Relaxed surfaces of Se8Zn8O33 (P1)

Miller indices refer to the conventional cell with roughly a = 10.7 Å, b = 10.7 Å, c = 10.7 Å, alpha = 121.1°, beta = 121.1°, gamma = 88.1°. A slab's termination, or an adsorbate's site, needn't be the most stable one. Unless it was free, the lattice is the bulk crystal's, which may come from another functional.

A (11-1) slab (66 O, 16 Se and 16 Zn atoms), relaxed in r2SCAN with the first 45 atoms held:
98
Lattice="10.385 0 0 -0.0746 10.676 0 0 0 28.8738" pbc="T T F"
O 3.316 1.708 11.435
O 8.65 1.667 11.522
O 1.742 9.273 11.55
O 3.386 7.075 11.687
O 6.984 9.314 11.662
O 6.934 3.825 11.763
O 1.802 3.971 11.787
O 8.439 6.991 11.835
Se 2.599 2.73 12.51
Se 7.81 2.658 12.531
Se 2.563 8.229 12.532
Se 7.664 8.194 12.657
O 6.74 1.701 13.35
O 1.503 1.876 13.394
O 3.798 3.368 13.44
O 1.453 7.435 13.448
O 3.655 9.124 13.374
O 8.88 3.431 13.511
O 6.478 7.488 13.548
O 8.792 8.96 13.585
Zn 5.223 2.398 14.306
Zn 0.054 2.699 14.418
Zn -0.053 8.145 14.444
Zn 5.002 8.279 14.568
O 4.499 5.757 14.885
O 0.862 4.272 15.226
O 9.645 6.51 15.251
O 9.663 1.202 15.373
O 0.754 9.617 15.433
O 4.356 1.143 15.488
O 6.122 3.726 15.467
O 3.969 6.971 15.511
O 5.942 9.676 15.545
Se 0.097 5.408 16.143
Se 5.36 4.978 16.183
Se 0.062 0.1 16.314
Se 5.217 0.116 16.452
O 6.425 6.054 16.799
O 1.226 6.226 17.014
O 9.395 4.623 17.101
O 1.188 0.916 17.194
O 6.331 0.989 17.29
O 4.248 4.48 17.277
O 9.25 10.034 17.261
O 4.072 10.021 17.431
O 7.802 2.067 7.25
O 4.449 6.159 7.941
O 5.945 9.927 7.973
O 0.582 4.599 8.063
O 8.335 2.204 8.327
O 4.158 1.31 8.561
O 1.137 9.57 8.632
Se 0.146 0.223 8.739
O 6.044 3.952 8.688
O 9.382 6.855 8.651
Se 5.136 0.033 9.039
Se 5.211 5.342 9.069
Se 10.228 5.504 9.141
Zn 0.098 8.224 9.578
O 9.316 9.968 9.738
O 1.005 1.14 9.841
Zn 4.907 2.681 9.777
O 6.176 6.281 10.03
O 4.073 9.775 9.979
O 6.154 0.958 10.087
O 4.072 4.534 10.118
O 0.984 6.391 10.108
O 9.262 4.627 10.157
Zn 2.516 0.076 10.424
Zn 7.867 0.098 10.638
Zn 7.677 5.448 10.901
Zn 2.56 5.52 10.88
Zn 2.757 5.536 17.972
Zn 7.878 5.494 18.036
Zn 7.878 0.24 18.198
Zn 2.573 0.148 18.351
O 8.682 7.145 18.596
O 1.846 3.913 18.738
O 6.872 3.964 18.69
O 3.444 7.196 18.762
O 3.549 1.722 18.905
O 8.7 1.906 18.859
O 1.561 9.221 18.89
O 6.922 9.271 18.872
Zn 0.049 3.065 19.282
Zn 5.131 8.329 19.328
Se 7.843 8.045 19.706
Se 2.723 2.841 19.803
Se 7.724 3.031 19.758
Se 2.437 8.155 19.807
O 6.503 7.133 20.12
O 9.005 4.012 20.222
O 1.358 2.044 20.354
O 3.699 9.065 20.435
O 1.56 7.223 20.744
O 6.847 2.27 20.839
O 3.634 3.684 20.791
O 8.752 8.713 20.822
